Relaxed crystal structures

AuVSe3 (P-3m1), relaxed in r2SCAN+rVV10:
{"group": "P-3m1", "cell": {"a": 3.452, "c": 20.446}, "sites": [["Au", "2d", "1/3", "2/3", 0.0435], ["V", "2d", "1/3", "2/3", 0.3475], ["Se", "2c", 0, 0, 0.1222], ["Se", "2d", "1/3", "2/3", 0.5767], ["Se", "2d", "1/3", "2/3", 0.7281]]}

AuVSe3 (P2/m), relaxed in r2SCAN+rVV10:
{"group": "P2/m", "cell": {"a": 5.787, "b": 3.587, "c": 12.659, "beta": 113.69}, "sites": [["V", "1a", 0, 0, 0], ["V", "1e", 0.5, 0.5, 0], ["Au", "1g", 0.5, 0, 0.5], ["Au", "1f", 0, 0.5, 0.5], ["Se", "2m", 0.4505, 0, 0.1298], ["Se", "2n", 0.9498, 0.5, 0.1313], ["Se", "2n", 0.5562, 0.5, 0.377]]}

AuVSe3 (P-1), relaxed in r2SCAN+rVV10:
{"group": "P-1", "cell": {"a": 7.192, "b": 7.255, "c": 10.054, "alpha": 99.17, "beta": 99.99, "gamma": 100.52}, "sites": [["Au", "1a", 0, 0, 0], ["Au", "1d", 0.5, 0, 0], ["Au", "2i", 0.2045, 0.5433, 0.483], ["V", "2i", 0.186, 0.9245, 0.6309], ["V", "2i", 0.3587, 0.032, 0.3695], ["Se", "2i", 0.0547, 0.8178, 0.3846], ["Se", "2i", 0.1146, 0.2508, 0.3066], ["Se", "2i", 0.2484, 0.1442, 0.88], ["Se", "2i", 0.2492, 0.8451, 0.1121], ["Se", "2i", 0.3943, 0.7282, 0.7085], ["Se", "2i", 0.4353, 0.202, 0.6111]]}

AuTiSe3 (C2/m), no spin, relaxed in r2SCAN+rVV10:
{"group": "C2/m", "cell": {"a": 13.349, "b": 3.621, "c": 11.314, "beta": 117.15}, "sites": [["Au", "2a", 0, 0, 0], ["Au", "2c", 0, 0, 0.5], ["Ti", "4i", 0.3679, 0, 0.1354], ["Se", "4i", 0.0179, 0, 0.2255], ["Se", "4i", 0.2795, 0, 0.8857], ["Se", "4i", 0.3653, 0, 0.3758]]}

AuVSe3 (P21/m), relaxed in r2SCAN+rVV10:
{"group": "P2_1/m", "cell": {"a": 5.843, "b": 3.59, "c": 84.261, "beta": 89.84}, "sites": [["V", "2e", 0.2549, 0.25, 0.0353], ["V", "2e", 0.7549, 0.75, 0.0353], ["Se", "2e", 0.5895, 0.25, 0.0531], ["Se", "2e", 0.0895, 0.75, 0.0531], ["Se", "2e", 0.9203, 0.25, 0.0175], ["Se", "2e", 0.4203, 0.75, 0.0175], ["V", "2e", 0.2647, 0.25, 0.1059], ["V", "2e", 0.7647, 0.75, 0.1059], ["Se", "2e", 0.5994, 0.25, 0.1237], ["Se", "2e", 0.0994, 0.75, 0.1237], ["Se", "2e", 0.9301, 0.25, 0.0881], ["Se", "2e", 0.4301, 0.75, 0.0881], ["V", "2e", 0.2747, 0.25, 0.1765], ["V", "2e", 0.7747, 0.75, 0.1766], ["Se", "2e", 0.6093, 0.25, 0.1944], ["Se", "2e", 0.1094, 0.75, 0.1943], ["Se", "2e", 0.9402, 0.25, 0.1587], ["Se", "2e", 0.4402, 0.75, 0.1587], ["V", "2e", 0.2841, 0.25, 0.2476], ["V", "2e", 0.7847, 0.75, 0.2472], ["Se", "2e", 0.6209, 0.25, 0.2651], ["Se", "2e", 0.1167, 0.75, 0.2655], ["Se", "2e", 0.9511, 0.25, 0.2296], ["Se", "2e", 0.4492, 0.75, 0.2297], ["Au", "2e", 0.3372, 0.25, 0.3154], ["Au", "2e", 0.8382, 0.75, 0.3155], ["Se", "2e", 0.5045, 0.75, 0.2987], ["Se", "2e", 0.1727, 0.75, 0.3323], ["Au", "2e", 0.5268, 0.75, 0.3682], ["Au", "2e", 0.0268, 0.25, 0.3682], ["Se", "2e", 0.6922, 0.25, 0.3513], ["Se", "2e", 0.3617, 0.25, 0.3851], ["Au", "2e", 0.7161, 0.25, 0.4209], ["Au", "2e", 0.2161, 0.75, 0.4209], ["Se", "2e", 0.8815, 0.75, 0.404], ["Se", "2e", 0.5509, 0.75, 0.4378], ["Au", "2e", 0.9054, 0.75, 0.4736], ["Au", "2e", 0.4054, 0.25, 0.4736], ["Se", "2e", 0.0707, 0.25, 0.4567], ["Se", "2e", 0.7401, 0.25, 0.4905]]}

AuVSe3 (Cmcm), relaxed in r2SCAN+rVV10:
{"group": "Cmcm", "cell": {"a": 3.391, "b": 14.664, "c": 7.86}, "sites": [["Au", "4a", 0, 0, 0], ["V", "4c", 0, 0.2662, 0.25], ["Se", "4c", 0, 0.8994, 0.25], ["Se", "8f", 0, 0.6767, 0.0728]]}

AuVSe3 (Pm), relaxed in r2SCAN+rVV10:
{"group": "Pm", "cell": {"a": 5.742, "b": 3.459, "c": 12.277, "beta": 98.42}, "sites": [["V", "1a", 0, 0, 0], ["V", "1b", 0.5013, 0.5, -0.0001], ["Se", "1a", 0.3777, 0, 0.1285], ["Se", "1b", 0.8761, 0.5, 0.1298], ["Se", "1a", 0.297, 0, 0.8712], ["Se", "1b", 0.795, 0.5, 0.8702], ["Au", "1a", 0.2153, 0, 0.4966], ["Au", "1b", 0.7158, 0.5, 0.4956], ["Se", "1b", 0.3444, 0.5, 0.3744], ["Se", "1b", 0.0851, 0.5, 0.6187]]}

AuVSe2 (P21/m), relaxed in r2SCAN+rVV10:
{"group": "P2_1/m", "cell": {"a": 6.401, "b": 3.487, "c": 7.846, "beta": 102.08}, "sites": [["Au", "2e", 0.2193, 0.25, 0.4927], ["V", "2e", 0.7344, 0.25, 0.9991], ["Se", "2e", 0.1186, 0.25, 0.1786], ["Se", "2e", 0.3659, 0.25, 0.8035]]}

AuVSe3 (C2/m), relaxed in r2SCAN+rVV10:
{"group": "C2/m", "cell": {"a": 21.248, "b": 3.547, "c": 14.605, "beta": 124.37}, "sites": [["V", "4i", 0.3231, 0, 0.7861], ["V", "4i", 0.7737, 0, 0.9272], ["Se", "4i", 0.892, 0, 0.931], ["Se", "4i", 0.7872, 0, 0.6422], ["Se", "4i", 0.2067, 0, 0.7742], ["Se", "4i", 0.3415, 0, 0.0747], ["Se", "4i", 0.4623, 0, 0.8245], ["Se", "4i", 0.4878, 0, 0.6107], ["Au", "4i", 0.9729, 0, 0.7162], ["Au", "4i", 0.3503, 0, 0.4822]]}

AuVSe3 (P21/m), relaxed in r2SCAN+rVV10:
{"group": "P2_1/m", "cell": {"a": 5.809, "b": 3.588, "c": 22.044, "beta": 92.68}, "sites": [["Au", "2e", 0.114, 0.25, 0.1014], ["Au", "2e", 0.3852, 0.25, 0.8982], ["V", "2e", 0.2188, 0.25, 0.3644], ["V", "2e", 0.281, 0.25, 0.6373], ["Se", "2e", 0.4607, 0.25, 0.1662], ["Se", "2e", 0.5673, 0.25, 0.4316], ["Se", "2e", 0.6305, 0.25, 0.7045], ["Se", "2e", 0.7664, 0.25, 0.0366], ["Se", "2e", 0.8735, 0.25, 0.2942], ["Se", "2e", 0.9345, 0.25, 0.568]]}
